Relaxed structures from a DFT study of these cases:
- a 3-atom Ag cluster on bare β-Mo2N(001)
- a 4-atom Ag cluster on bare β-Mo2N(001)
- a 5-atom Ag cluster on bare β-Mo2N(001)
- a 6-atom Ag cluster on bare β-Mo2N(001)

They can include metastable forms and reference structures, such as a clean host or a free molecule. Learned potentials proposed many of the starting structures, and made any amorphous part.

A slab (Ag4Mo64N32, net moment 0.9 μB), relaxed in r2SCAN+rVV10 with the first 48 atoms held:
100
Lattice="12.0144 0 0 0 12.0144 0 0 0 24.9" pbc="T T F"
Mo 3.004 0 2
Mo 9.011 0 2
Mo 0 3.004 2
Mo 6.007 3.004 2
Mo 3.004 6.007 2
Mo 9.011 6.007 2
Mo 0 9.011 2
Mo 6.007 9.011 2
N 4.505 1.502 2.11
N 10.513 1.502 2.11
N 1.502 4.505 2.11
N 7.509 4.505 2.11
N 4.505 7.509 2.11
N 10.513 7.509 2.11
N 1.502 10.513 2.11
N 7.509 10.513 2.11
Mo 0 0 2.221
Mo 6.007 0 2.221
Mo 3.004 3.004 2.221
Mo 9.011 3.004 2.221
Mo 0 6.007 2.221
Mo 6.007 6.007 2.221
Mo 3.004 9.011 2.221
Mo 9.011 9.011 2.221
Mo 1.502 1.502 3.975
Mo 7.509 1.502 3.975
Mo 4.505 4.505 3.975
Mo 10.513 4.505 3.975
Mo 1.502 7.509 3.975
Mo 7.509 7.509 3.975
Mo 4.505 10.513 3.975
Mo 10.513 10.513 3.975
N 3.004 0 4.085
N 9.011 0 4.085
N 0 3.004 4.085
N 6.007 3.004 4.085
N 3.004 6.007 4.085
N 9.011 6.007 4.085
N 0 9.011 4.085
N 6.007 9.011 4.085
Mo 4.505 1.502 4.196
Mo 10.513 1.502 4.196
Mo 1.502 4.505 4.196
Mo 7.509 4.505 4.196
Mo 4.505 7.509 4.196
Mo 10.513 7.509 4.196
Mo 1.502 10.513 4.196
Mo 7.509 10.513 4.196
Mo 9.009 3.005 5.964
N 1.5 1.501 6.077
N 7.511 1.507 6.064
N 4.501 4.506 6.081
N 10.508 4.501 6.071
N 1.494 7.501 6.083
N 7.504 7.513 6.072
N 4.512 10.516 6.082
N 10.514 10.51 6.082
Mo 6.023 0.017 6.194
Mo 3.003 3.002 6.167
Mo 5.999 6.006 6.179
Mo 11.999 5.982 6.202
Mo 3.007 9.007 6.176
Mo 9.015 9.015 6.178
Mo 0.005 12.007 6.177
Mo 3.007 0.001 6.301
Mo 0.011 3.017 6.291
Mo 5.988 2.99 6.287
Mo 2.997 6.007 6.305
Mo 9.007 6.009 6.29
Mo 6.006 9.006 6.306
Mo 12.012 9.004 6.299
Mo 8.992 11.992 6.282
Mo 4.513 1.526 8.011
Mo 10.509 1.516 7.973
N 8.999 3.004 7.978
Mo 1.49 4.483 8.01
Mo 7.525 4.496 7.972
Mo 4.499 7.512 7.965
Mo 10.51 7.518 7.965
Mo 1.512 10.504 7.962
Mo 7.543 10.525 8.007
Mo 7.433 1.418 8.087
Mo 1.477 1.511 8.075
Mo 4.526 4.499 8.082
Mo 10.558 4.576 8.089
Mo 1.508 7.516 8.068
Mo 7.506 7.484 8.058
Mo 4.472 10.496 8.065
Mo 10.483 10.527 8.082
N 2.999 3.005 8.303
N 5.987 6.035 8.339
N 9.009 8.977 8.335
N 5.947 11.945 8.344
N 0.033 11.969 8.315
N 0.022 6.058 8.379
N 2.998 8.997 8.382
Ag 9.022 0.168 10.02
Ag 6.208 2.994 10.024
Ag 11.812 2.968 10.021
Ag 9.016 2.95 10.416

A slab (Ag4Mo64N32), relaxed in RPBE with the first 48 atoms held:
100
Lattice="12.0144 0 0 0 12.0144 0 0 0 24.9" pbc="T T F"
Mo 3.004 0 2
Mo 9.011 0 2
Mo 0 3.004 2
Mo 6.007 3.004 2
Mo 3.004 6.007 2
Mo 9.011 6.007 2
Mo 0 9.011 2
Mo 6.007 9.011 2
N 4.505 1.502 2.11
N 10.513 1.502 2.11
N 1.502 4.505 2.11
N 7.509 4.505 2.11
N 4.505 7.509 2.11
N 10.513 7.509 2.11
N 1.502 10.513 2.11
N 7.509 10.513 2.11
Mo 0 0 2.221
Mo 6.007 0 2.221
Mo 3.004 3.004 2.221
Mo 9.011 3.004 2.221
Mo 0 6.007 2.221
Mo 6.007 6.007 2.221
Mo 3.004 9.011 2.221
Mo 9.011 9.011 2.221
Mo 1.502 1.502 3.975
Mo 7.509 1.502 3.975
Mo 4.505 4.505 3.975
Mo 10.513 4.505 3.975
Mo 1.502 7.509 3.975
Mo 7.509 7.509 3.975
Mo 4.505 10.513 3.975
Mo 10.513 10.513 3.975
N 3.004 0 4.085
N 9.011 0 4.085
N 0 3.004 4.085
N 6.007 3.004 4.085
N 3.004 6.007 4.085
N 9.011 6.007 4.085
N 0 9.011 4.085
N 6.007 9.011 4.085
Mo 4.505 1.502 4.196
Mo 10.513 1.502 4.196
Mo 1.502 4.505 4.196
Mo 7.509 4.505 4.196
Mo 4.505 7.509 4.196
Mo 10.513 7.509 4.196
Mo 1.502 10.513 4.196
Mo 7.509 10.513 4.196
N 1.504 1.502 6.124
N 7.511 1.504 6.112
N 4.503 4.507 6.124
N 10.511 4.504 6.113
N 1.498 7.507 6.131
N 7.508 7.512 6.125
N 4.508 10.516 6.131
N 10.514 10.511 6.124
Mo -0.001 0.002 6.238
Mo 3.004 3.004 6.248
Mo 9.011 3.004 6.183
Mo 6.008 6.006 6.239
Mo 3.003 9.012 6.25
Mo 9.011 9.012 6.249
Mo 6.021 0.014 6.251
Mo 0.005 3.004 6.338
Mo 6 3.002 6.338
Mo 9.011 6.013 6.338
Mo 12 5.995 6.252
Mo 9.01 12.009 6.338
Mo 3.008 0.003 6.353
Mo 2.998 6.005 6.352
Mo 6.01 9.016 6.352
Mo 12.012 9.007 6.352
Mo 1.484 1.52 8.146
Mo 4.526 1.524 8.094
Mo 10.518 1.498 8.109
Mo 1.482 4.485 8.094
Mo 4.522 4.49 8.147
Mo 7.505 4.512 8.109
Mo 1.524 7.533 8.138
Mo 4.494 7.52 8.053
Mo 7.525 7.491 8.147
Mo 10.492 7.49 8.094
Mo 1.513 10.502 8.054
Mo 4.483 10.492 8.138
Mo 7.53 10.532 8.093
Mo 10.496 10.53 8.147
Mo 7.469 1.462 8.167
Mo 10.552 4.547 8.167
N 9.011 3.004 8.261
N 3.003 3.004 8.418
N 5.966 6.048 8.406
N 0.043 6.051 8.418
N 9.01 9.011 8.417
N 0.04 11.975 8.405
N 5.965 11.972 8.417
N 3.004 9.012 8.503
Ag 9.001 0.143 10.222
Ag 6.152 2.995 10.222
Ag 11.869 3.016 10.223
Ag 9.024 5.861 10.223

A slab (Ag5Mo64N32), relaxed in PBEsol with the first 48 atoms held:
101
Lattice="12.0144 0 0 0 12.0144 0 0 0 24.9" pbc="T T F"
Mo 3.004 0 2
Mo 9.011 0 2
Mo 0 3.004 2
Mo 6.007 3.004 2
Mo 3.004 6.007 2
Mo 9.011 6.007 2
Mo 0 9.011 2
Mo 6.007 9.011 2
N 4.505 1.502 2.11
N 10.513 1.502 2.11
N 1.502 4.505 2.11
N 7.509 4.505 2.11
N 4.505 7.509 2.11
N 10.513 7.509 2.11
N 1.502 10.513 2.11
N 7.509 10.513 2.11
Mo 0 0 2.221
Mo 6.007 0 2.221
Mo 3.004 3.004 2.221
Mo 9.011 3.004 2.221
Mo 0 6.007 2.221
Mo 6.007 6.007 2.221
Mo 3.004 9.011 2.221
Mo 9.011 9.011 2.221
Mo 1.502 1.502 3.975
Mo 7.509 1.502 3.975
Mo 4.505 4.505 3.975
Mo 10.513 4.505 3.975
Mo 1.502 7.509 3.975
Mo 7.509 7.509 3.975
Mo 4.505 10.513 3.975
Mo 10.513 10.513 3.975
N 3.004 0 4.085
N 9.011 0 4.085
N 0 3.004 4.085
N 6.007 3.004 4.085
N 3.004 6.007 4.085
N 9.011 6.007 4.085
N 0 9.011 4.085
N 6.007 9.011 4.085
Mo 4.505 1.502 4.196
Mo 10.513 1.502 4.196
Mo 1.502 4.505 4.196
Mo 7.509 4.505 4.196
Mo 4.505 7.509 4.196
Mo 10.513 7.509 4.196
Mo 1.502 10.513 4.196
Mo 7.509 10.513 4.196
N 10.512 10.512 6.019
Mo 0.002 0.002 6.057
N 1.505 1.505 6.057
N 7.506 1.505 6.075
N 4.505 4.505 6.066
N 10.513 4.505 6.055
N 1.505 7.506 6.075
N 7.505 7.506 6.057
Mo 9.008 9.008 6.052
N 4.505 10.513 6.055
Mo 6.013 0.006 6.166
Mo 9.01 0.002 6.245
Mo 2.994 2.992 6.173
Mo 9.006 2.997 6.166
Mo 0.005 6.014 6.166
Mo 6.017 6.019 6.173
Mo 0.002 9.01 6.245
Mo 2.998 9.005 6.165
Mo 3.021 0.014 6.27
Mo 0.012 3.02 6.27
Mo 6.005 3.004 6.276
Mo 3.006 6.007 6.276
Mo 8.999 5.991 6.27
Mo 5.99 8.998 6.27
Mo 1.539 1.541 8.05
Mo 4.511 1.504 7.953
Mo 10.508 1.492 7.983
Mo 1.504 4.511 7.953
Mo 4.506 4.506 8.036
Mo 7.507 4.499 7.953
Mo 10.513 4.506 8.028
Mo 4.499 7.507 7.953
Mo 7.472 7.47 8.05
Mo 10.516 7.519 7.982
Mo 1.492 10.507 7.983
Mo 4.507 10.513 8.027
Mo 7.519 10.517 7.981
Mo 10.515 10.515 8.01
N 0.018 0.017 8.089
Mo 7.549 1.46 8.07
Mo 1.461 7.55 8.07
N 8.995 8.996 8.083
N 5.977 0.009 8.295
N 3.019 3.02 8.341
N 9.002 3.033 8.294
N 0.009 5.978 8.295
N 5.993 5.992 8.342
N 3.034 9.002 8.294
Ag 11.912 9.113 9.98
Ag 9.109 11.91 9.98
Ag 0.026 0.045 10.373
Ag 8.97 8.961 10.368
Ag 10.506 10.507 11.889

A slab (Ag5Mo64N32), relaxed in PBEsol with the first 48 atoms held:
101
Lattice="12.0144 0 0 0 12.0144 0 0 0 24.9" pbc="T T F"
Mo 3.004 0 2
Mo 9.011 0 2
Mo 0 3.004 2
Mo 6.007 3.004 2
Mo 3.004 6.007 2
Mo 9.011 6.007 2
Mo 0 9.011 2
Mo 6.007 9.011 2
N 4.505 1.502 2.11
N 10.513 1.502 2.11
N 1.502 4.505 2.11
N 7.509 4.505 2.11
N 4.505 7.509 2.11
N 10.513 7.509 2.11
N 1.502 10.513 2.11
N 7.509 10.513 2.11
Mo 0 0 2.221
Mo 6.007 0 2.221
Mo 3.004 3.004 2.221
Mo 9.011 3.004 2.221
Mo 0 6.007 2.221
Mo 6.007 6.007 2.221
Mo 3.004 9.011 2.221
Mo 9.011 9.011 2.221
Mo 1.502 1.502 3.975
Mo 7.509 1.502 3.975
Mo 4.505 4.505 3.975
Mo 10.513 4.505 3.975
Mo 1.502 7.509 3.975
Mo 7.509 7.509 3.975
Mo 4.505 10.513 3.975
Mo 10.513 10.513 3.975
N 3.004 0 4.085
N 9.011 0 4.085
N 0 3.004 4.085
N 6.007 3.004 4.085
N 3.004 6.007 4.085
N 9.011 6.007 4.085
N 0 9.011 4.085
N 6.007 9.011 4.085
Mo 4.505 1.502 4.196
Mo 10.513 1.502 4.196
Mo 1.502 4.505 4.196
Mo 7.509 4.505 4.196
Mo 4.505 7.509 4.196
Mo 10.513 7.509 4.196
Mo 1.502 10.513 4.196
Mo 7.509 10.513 4.196
N 7.508 1.501 6.046
Mo 9.011 3.004 5.971
N 10.513 4.506 6.046
N 1.506 1.498 6.064
N 4.501 4.51 6.064
N 1.499 7.506 6.062
N 7.505 7.513 6.064
N 4.508 10.515 6.062
N 10.517 10.509 6.064
Mo 6.021 0.013 6.171
Mo 0.018 3.017 6.25
Mo 3.004 3.003 6.154
Mo 5.989 2.99 6.25
Mo 5.997 6.018 6.157
Mo 9.024 6.025 6.25
Mo 12.001 5.994 6.171
Mo 3.004 9.011 6.154
Mo 9.011 9.011 6.154
Mo 0.011 12.004 6.157
Mo 8.998 11.996 6.25
Mo 3.003 6.01 6.269
Mo 0.003 9.011 6.269
Mo 6.004 9.011 6.269
Mo 3.003 12.011 6.269
Mo 4.498 7.517 7.945
Mo 1.51 10.505 7.945
Mo 1.48 1.521 8.049
Mo 4.522 1.532 7.985
Mo 10.51 1.504 7.961
N 9.011 3.004 7.967
Mo 1.486 4.475 7.985
Mo 4.527 4.486 8.049
Mo 7.512 4.503 7.961
Mo 1.516 7.524 8.03
Mo 7.529 7.487 8.049
Mo 10.482 7.493 7.984
Mo 4.491 10.498 8.03
Mo 7.539 10.529 7.984
Mo 10.493 10.534 8.049
Mo 7.447 1.44 8.056
Mo 10.574 4.567 8.056
N 3.004 3.003 8.275
N 5.969 6.046 8.277
N 0.047 6.054 8.301
N 3.004 9.011 8.333
N 9.011 9.011 8.275
N 0.039 11.976 8.277
N 5.961 11.968 8.301
Ag 9.033 0.2 9.958
Ag 6.208 3.026 9.958
Ag 11.814 2.982 9.958
Ag 8.988 5.807 9.958
Ag 9.011 3.004 10.37

A slab (Ag5Mo64N32), relaxed in PBEsol with the first 48 atoms held:
101
Lattice="12.0144 0 0 0 12.0144 0 0 0 24.9" pbc="T T F"
Mo 3.004 0 2
Mo 9.011 0 2
Mo 0 3.004 2
Mo 6.007 3.004 2
Mo 3.004 6.007 2
Mo 9.011 6.007 2
Mo 0 9.011 2
Mo 6.007 9.011 2
N 4.505 1.502 2.11
N 10.513 1.502 2.11
N 1.502 4.505 2.11
N 7.509 4.505 2.11
N 4.505 7.509 2.11
N 10.513 7.509 2.11
N 1.502 10.513 2.11
N 7.509 10.513 2.11
Mo 0 0 2.221
Mo 6.007 0 2.221
Mo 3.004 3.004 2.221
Mo 9.011 3.004 2.221
Mo 0 6.007 2.221
Mo 6.007 6.007 2.221
Mo 3.004 9.011 2.221
Mo 9.011 9.011 2.221
Mo 1.502 1.502 3.975
Mo 7.509 1.502 3.975
Mo 4.505 4.505 3.975
Mo 10.513 4.505 3.975
Mo 1.502 7.509 3.975
Mo 7.509 7.509 3.975
Mo 4.505 10.513 3.975
Mo 10.513 10.513 3.975
N 3.004 0 4.085
N 9.011 0 4.085
N 0 3.004 4.085
N 6.007 3.004 4.085
N 3.004 6.007 4.085
N 9.011 6.007 4.085
N 0 9.011 4.085
N 6.007 9.011 4.085
Mo 4.505 1.502 4.196
Mo 10.513 1.502 4.196
Mo 1.502 4.505 4.196
Mo 7.509 4.505 4.196
Mo 4.505 7.509 4.196
Mo 10.513 7.509 4.196
Mo 1.502 10.513 4.196
Mo 7.509 10.513 4.196
Mo 9.017 2.997 6.02
Mo 6.001 6.013 6.02
N 1.508 1.5 6.066
N 7.509 1.495 6.053
N 4.499 4.505 6.053
N 10.519 4.505 6.053
N 1.495 7.511 6.066
N 7.509 7.515 6.053
N 4.504 10.519 6.066
N 10.515 10.506 6.066
Mo 6.02 0.015 6.181
Mo 3.018 3.016 6.181
Mo 11.999 5.995 6.181
Mo 3.001 9.014 6.158
Mo 8.999 8.995 6.181
Mo 0.003 12.011 6.158
Mo 0.005 3.004 6.27
Mo 5.994 2.99 6.255
Mo 2.998 6.007 6.27
Mo 9.024 6.021 6.255
Mo 0.013 9.023 6.277
Mo 6.008 9.016 6.27
Mo 2.991 12.002 6.277
Mo 9.011 12.009 6.27
Mo 1.503 4.506 7.947
Mo 7.509 4.505 7.914
Mo 7.51 10.514 7.947
Mo 1.484 1.499 8.037
Mo 4.536 1.532 7.989
Mo 10.502 1.512 7.961
N 9.021 2.993 8.039
N 5.997 6.018 8.039
Mo 1.521 7.512 8.037
Mo 4.515 7.499 7.961
Mo 10.482 7.478 7.991
Mo 1.502 10.512 7.952
Mo 4.502 10.494 8.037
Mo 10.516 10.531 8.037
Mo 7.45 1.467 8.062
Mo 4.47 4.447 8.062
Mo 10.546 4.564 8.063
Mo 7.567 7.542 8.063
N 2.964 2.985 8.326
N 0.04 6.025 8.325
N 2.997 9.018 8.322
N 9.029 9.051 8.324
N 0.007 12.007 8.322
N 5.989 11.974 8.326
Ag 6.115 3.112 9.979
Ag 8.903 5.899 9.979
Ag 9.053 2.965 10.342
Ag 5.97 6.051 10.342
Ag 7.51 4.506 11.886

A slab (Ag5Mo64N32, net moment 1 μB), relaxed in r2SCAN+rVV10 with the first 48 atoms held:
101
Lattice="12.0144 0 0 0 12.0144 0 0 0 24.9" pbc="T T F"
Mo 3.004 0 2
Mo 9.011 0 2
Mo 0 3.004 2
Mo 6.007 3.004 2
Mo 3.004 6.007 2
Mo 9.011 6.007 2
Mo 0 9.011 2
Mo 6.007 9.011 2
N 4.505 1.502 2.11
N 10.513 1.502 2.11
N 1.502 4.505 2.11
N 7.509 4.505 2.11
N 4.505 7.509 2.11
N 10.513 7.509 2.11
N 1.502 10.513 2.11
N 7.509 10.513 2.11
Mo 0 0 2.221
Mo 6.007 0 2.221
Mo 3.004 3.004 2.221
Mo 9.011 3.004 2.221
Mo 0 6.007 2.221
Mo 6.007 6.007 2.221
Mo 3.004 9.011 2.221
Mo 9.011 9.011 2.221
Mo 1.502 1.502 3.975
Mo 7.509 1.502 3.975
Mo 4.505 4.505 3.975
Mo 10.513 4.505 3.975
Mo 1.502 7.509 3.975
Mo 7.509 7.509 3.975
Mo 4.505 10.513 3.975
Mo 10.513 10.513 3.975
N 3.004 0 4.085
N 9.011 0 4.085
N 0 3.004 4.085
N 6.007 3.004 4.085
N 3.004 6.007 4.085
N 9.011 6.007 4.085
N 0 9.011 4.085
N 6.007 9.011 4.085
Mo 4.505 1.502 4.196
Mo 10.513 1.502 4.196
Mo 1.502 4.505 4.196
Mo 7.509 4.505 4.196
Mo 4.505 7.509 4.196
Mo 10.513 7.509 4.196
Mo 1.502 10.513 4.196
Mo 7.509 10.513 4.196
Mo 9.01 3.002 5.959
N 1.504 1.496 6.077
N 7.513 1.505 6.067
N 4.5 4.508 6.078
N 10.506 4.498 6.067
N 1.494 7.5 6.082
N 7.503 7.511 6.077
N 4.511 10.518 6.081
N 10.515 10.507 6.078
Mo 6.026 0.019 6.198
Mo 3.002 3.003 6.167
Mo 5.995 6.018 6.175
Mo 11.995 5.987 6.198
Mo 3.003 9.011 6.174
Mo 9.01 9.01 6.167
Mo 0.011 12.002 6.175
Mo 0.018 3.018 6.282
Mo 5.986 2.986 6.282
Mo 3 6.008 6.302
Mo 9.025 6.025 6.281
Mo 0.001 9.007 6.302
Mo 6.004 9.012 6.302
Mo 3.005 12.011 6.302
Mo 8.994 11.993 6.282
Mo 4.519 1.534 8.009
Mo 10.503 1.511 7.976
N 9.01 3.003 7.972
Mo 1.489 4.474 8.009
Mo 7.518 4.495 7.976
Mo 4.498 7.515 7.965
Mo 10.481 7.496 8.008
Mo 1.508 10.505 7.965
Mo 7.542 10.525 8.008
Mo 7.428 1.42 8.09
Mo 1.473 1.52 8.076
Mo 4.534 4.487 8.077
Mo 10.594 4.587 8.09
Mo 1.522 7.529 8.063
Mo 7.527 7.48 8.076
Mo 4.485 10.492 8.063
Mo 10.495 10.541 8.077
N 3.003 3.004 8.306
N 5.968 6.046 8.317
N 9.011 9.01 8.306
N 0.039 11.975 8.317
N 0.063 6.07 8.353
N 3.004 9.011 8.384
N 5.944 11.951 8.353
Ag 9.034 0.212 10.028
Ag 6.219 3.027 10.028
Ag 11.801 2.98 10.027
Ag 8.987 5.794 10.027
Ag 9.01 3.003 10.441

A slab (Ag5Mo64N32), relaxed in RPBE with the first 48 atoms held:
101
Lattice="12.0144 0 0 0 12.0144 0 0 0 24.9" pbc="T T F"
Mo 3.004 0 2
Mo 9.011 0 2
Mo 0 3.004 2
Mo 6.007 3.004 2
Mo 3.004 6.007 2
Mo 9.011 6.007 2
Mo 0 9.011 2
Mo 6.007 9.011 2
N 4.505 1.502 2.11
N 10.513 1.502 2.11
N 1.502 4.505 2.11
N 7.509 4.505 2.11
N 4.505 7.509 2.11
N 10.513 7.509 2.11
N 1.502 10.513 2.11
N 7.509 10.513 2.11
Mo 0 0 2.221
Mo 6.007 0 2.221
Mo 3.004 3.004 2.221
Mo 9.011 3.004 2.221
Mo 0 6.007 2.221
Mo 6.007 6.007 2.221
Mo 3.004 9.011 2.221
Mo 9.011 9.011 2.221
Mo 1.502 1.502 3.975
Mo 7.509 1.502 3.975
Mo 4.505 4.505 3.975
Mo 10.513 4.505 3.975
Mo 1.502 7.509 3.975
Mo 7.509 7.509 3.975
Mo 4.505 10.513 3.975
Mo 10.513 10.513 3.975
N 3.004 0 4.085
N 9.011 0 4.085
N 0 3.004 4.085
N 6.007 3.004 4.085
N 3.004 6.007 4.085
N 9.011 6.007 4.085
N 0 9.011 4.085
N 6.007 9.011 4.085
Mo 4.505 1.502 4.196
Mo 10.513 1.502 4.196
Mo 1.502 4.505 4.196
Mo 7.509 4.505 4.196
Mo 4.505 7.509 4.196
Mo 10.513 7.509 4.196
Mo 1.502 10.513 4.196
Mo 7.509 10.513 4.196
N 1.504 1.499 6.129
N 7.509 1.501 6.109
Mo 9.011 3.004 6.094
N 4.503 4.508 6.129
N 10.513 4.506 6.109
N 1.497 7.504 6.131
N 7.507 7.511 6.129
N 4.51 10.517 6.131
N 10.515 10.51 6.129
Mo 3.004 3.004 6.247
Mo 3.004 9.011 6.245
Mo 9.011 9.011 6.247
Mo 6.025 0.018 6.263
Mo 0.009 3.008 6.338
Mo 5.998 3 6.338
Mo 6.005 6.01 6.252
Mo 9.015 6.016 6.338
Mo 11.997 5.989 6.263
Mo 0.003 12.012 6.252
Mo 9.007 12.006 6.338
Mo 3.002 6.01 6.352
Mo 0.003 9.01 6.352
Mo 6.005 9.012 6.352
Mo 3.005 12.012 6.353
Mo 4.52 1.526 8.096
Mo 10.515 1.5 8.102
N 9.011 3.003 8.132
Mo 1.488 4.481 8.095
Mo 7.507 4.507 8.102
Mo 1.523 7.53 8.136
Mo 4.498 7.516 8.061
Mo 10.489 7.495 8.095
Mo 1.509 10.505 8.061
Mo 4.484 10.492 8.136
Mo 7.533 10.527 8.095
Mo 7.452 1.444 8.167
Mo 1.484 1.522 8.153
Mo 4.523 4.486 8.153
Mo 10.57 4.563 8.167
Mo 7.529 7.491 8.153
Mo 10.493 10.531 8.153
N 3.004 3.004 8.423
N 5.968 6.047 8.428
N 0.051 6.058 8.441
N 9.011 9.011 8.422
N 0.04 11.975 8.427
N 5.957 11.964 8.441
N 3.004 9.011 8.496
Ag 9.005 0.164 10.225
Ag 6.171 2.998 10.225
Ag 11.85 3.009 10.225
Ag 9.016 5.843 10.225
Ag 9.011 3.004 10.734

A slab (Ag5Mo64N32, net moment 0.2 μB), relaxed in r2SCAN+rVV10 with the first 48 atoms held:
101
Lattice="12.0144 0 0 0 12.0144 0 0 0 24.9" pbc="T T F"
Mo 3.004 0 2
Mo 9.011 0 2
Mo 0 3.004 2
Mo 6.007 3.004 2
Mo 3.004 6.007 2
Mo 9.011 6.007 2
Mo 0 9.011 2
Mo 6.007 9.011 2
N 4.505 1.502 2.11
N 10.513 1.502 2.11
N 1.502 4.505 2.11
N 7.509 4.505 2.11
N 4.505 7.509 2.11
N 10.513 7.509 2.11
N 1.502 10.513 2.11
N 7.509 10.513 2.11
Mo 0 0 2.221
Mo 6.007 0 2.221
Mo 3.004 3.004 2.221
Mo 9.011 3.004 2.221
Mo 0 6.007 2.221
Mo 6.007 6.007 2.221
Mo 3.004 9.011 2.221
Mo 9.011 9.011 2.221
Mo 1.502 1.502 3.975
Mo 7.509 1.502 3.975
Mo 4.505 4.505 3.975
Mo 10.513 4.505 3.975
Mo 1.502 7.509 3.975
Mo 7.509 7.509 3.975
Mo 4.505 10.513 3.975
Mo 10.513 10.513 3.975
N 3.004 0 4.085
N 9.011 0 4.085
N 0 3.004 4.085
N 6.007 3.004 4.085
N 3.004 6.007 4.085
N 9.011 6.007 4.085
N 0 9.011 4.085
N 6.007 9.011 4.085
Mo 4.505 1.502 4.196
Mo 10.513 1.502 4.196
Mo 1.502 4.505 4.196
Mo 7.509 4.505 4.196
Mo 4.505 7.509 4.196
Mo 10.513 7.509 4.196
Mo 1.502 10.513 4.196
Mo 7.509 10.513 4.196
Mo 9.017 2.994 5.996
Mo 5.997 6.014 5.996
N 1.511 1.501 6.085
N 7.511 1.498 6.07
N 4.501 4.508 6.07
N 10.512 4.498 6.071
N 1.488 7.505 6.084
N 7.502 7.509 6.07
N 4.505 10.522 6.085
N 10.509 10.499 6.084
Mo 6.023 0.021 6.207
Mo 3.024 3.019 6.207
Mo 11.992 5.99 6.206
Mo 3 9.013 6.18
Mo 8.994 8.988 6.206
Mo 0.002 12.011 6.18
Mo 0.001 2.998 6.301
Mo 5.983 2.98 6.287
Mo 2.998 6.009 6.3
Mo 9.031 6.027 6.286
Mo 0.015 9.025 6.311
Mo 6.001 9.012 6.301
Mo 2.985 11.996 6.312
Mo 9.013 12.009 6.3
Mo 7.509 4.505 7.904
Mo 4.526 1.523 8.012
Mo 10.489 1.525 7.983
N 9.014 2.999 8.024
Mo 1.5 4.504 7.968
N 6.003 6.009 8.023
Mo 4.528 7.485 7.983
Mo 10.491 7.487 8.014
Mo 1.501 10.511 7.978
Mo 7.508 10.511 7.968
Mo 7.435 1.449 8.095
Mo 1.471 1.495 8.07
Mo 4.453 4.432 8.095
Mo 10.564 4.58 8.096
Mo 1.533 7.514 8.07
Mo 7.583 7.561 8.096
Mo 4.498 10.482 8.07
Mo 10.517 10.544 8.07
N 2.95 2.972 8.379
N 0.052 6.038 8.38
N 3 9.013 8.369
N 9.041 9.063 8.38
N 0.002 12.011 8.368
N 5.976 11.961 8.38
Ag 6.131 3.13 10.031
Ag 8.889 5.887 10.03
Ag 9.084 2.936 10.406
Ag 5.937 6.086 10.407
Ag 7.51 4.509 11.939

A slab (Ag5Mo64N32), relaxed in RPBE with the first 48 atoms held:
101
Lattice="12.0144 0 0 0 12.0144 0 0 0 24.9" pbc="T T F"
Mo 3.004 0 2
Mo 9.011 0 2
Mo 0 3.004 2
Mo 6.007 3.004 2
Mo 3.004 6.007 2
Mo 9.011 6.007 2
Mo 0 9.011 2
Mo 6.007 9.011 2
N 4.505 1.502 2.11
N 10.513 1.502 2.11
N 1.502 4.505 2.11
N 7.509 4.505 2.11
N 4.505 7.509 2.11
N 10.513 7.509 2.11
N 1.502 10.513 2.11
N 7.509 10.513 2.11
Mo 0 0 2.221
Mo 6.007 0 2.221
Mo 3.004 3.004 2.221
Mo 9.011 3.004 2.221
Mo 0 6.007 2.221
Mo 6.007 6.007 2.221
Mo 3.004 9.011 2.221
Mo 9.011 9.011 2.221
Mo 1.502 1.502 3.975
Mo 7.509 1.502 3.975
Mo 4.505 4.505 3.975
Mo 10.513 4.505 3.975
Mo 1.502 7.509 3.975
Mo 7.509 7.509 3.975
Mo 4.505 10.513 3.975
Mo 10.513 10.513 3.975
N 3.004 0 4.085
N 9.011 0 4.085
N 0 3.004 4.085
N 6.007 3.004 4.085
N 3.004 6.007 4.085
N 9.011 6.007 4.085
N 0 9.011 4.085
N 6.007 9.011 4.085
Mo 4.505 1.502 4.196
Mo 10.513 1.502 4.196
Mo 1.502 4.505 4.196
Mo 7.509 4.505 4.196
Mo 4.505 7.509 4.196
Mo 10.513 7.509 4.196
Mo 1.502 10.513 4.196
Mo 7.509 10.513 4.196
N 1.509 1.502 6.137
N 7.509 1.493 6.113
Mo 9.018 2.997 6.113
N 4.497 4.505 6.113
N 10.521 4.506 6.113
Mo 6.001 6.014 6.114
N 1.495 7.509 6.137
N 7.51 7.518 6.112
N 4.506 10.52 6.137
N 10.513 10.505 6.137
Mo 0.001 -0.001 6.255
Mo 6.02 0.017 6.276
Mo 3.021 3.016 6.276
Mo 6.002 2.998 6.338
Mo 9.016 6.012 6.338
Mo 11.998 5.995 6.276
Mo 3.003 9.012 6.255
Mo 8.998 8.994 6.276
Mo 0.004 3.001 6.359
Mo 3 6.01 6.358
Mo 0.011 9.022 6.364
Mo 6.005 9.015 6.359
Mo 2.993 12.003 6.364
Mo 9.014 12.011 6.358
Mo 7.509 4.505 8.025
Mo 1.483 1.494 8.146
Mo 4.533 1.529 8.109
Mo 10.5 1.514 8.088
Mo 1.503 4.506 8.067
Mo 1.522 7.517 8.146
Mo 4.518 7.496 8.088
Mo 10.486 7.483 8.11
Mo 1.502 10.512 8.074
Mo 4.498 10.493 8.146
Mo 7.51 10.514 8.066
Mo 10.521 10.532 8.146
Mo 7.45 1.482 8.167
N 9.017 2.999 8.175
Mo 4.487 4.447 8.167
Mo 10.533 4.565 8.168
N 6.004 6.012 8.175
Mo 7.569 7.528 8.167
N 2.964 2.986 8.473
N 0.04 6.025 8.474
N 2.998 9.017 8.483
N 9.029 9.051 8.473
N 0.007 12.008 8.483
N 5.989 11.975 8.474
Ag 6.127 3.122 10.246
Ag 8.894 5.89 10.248
Ag 9.158 2.873 10.69
Ag 5.873 6.151 10.691
Ag 7.508 4.505 12.301
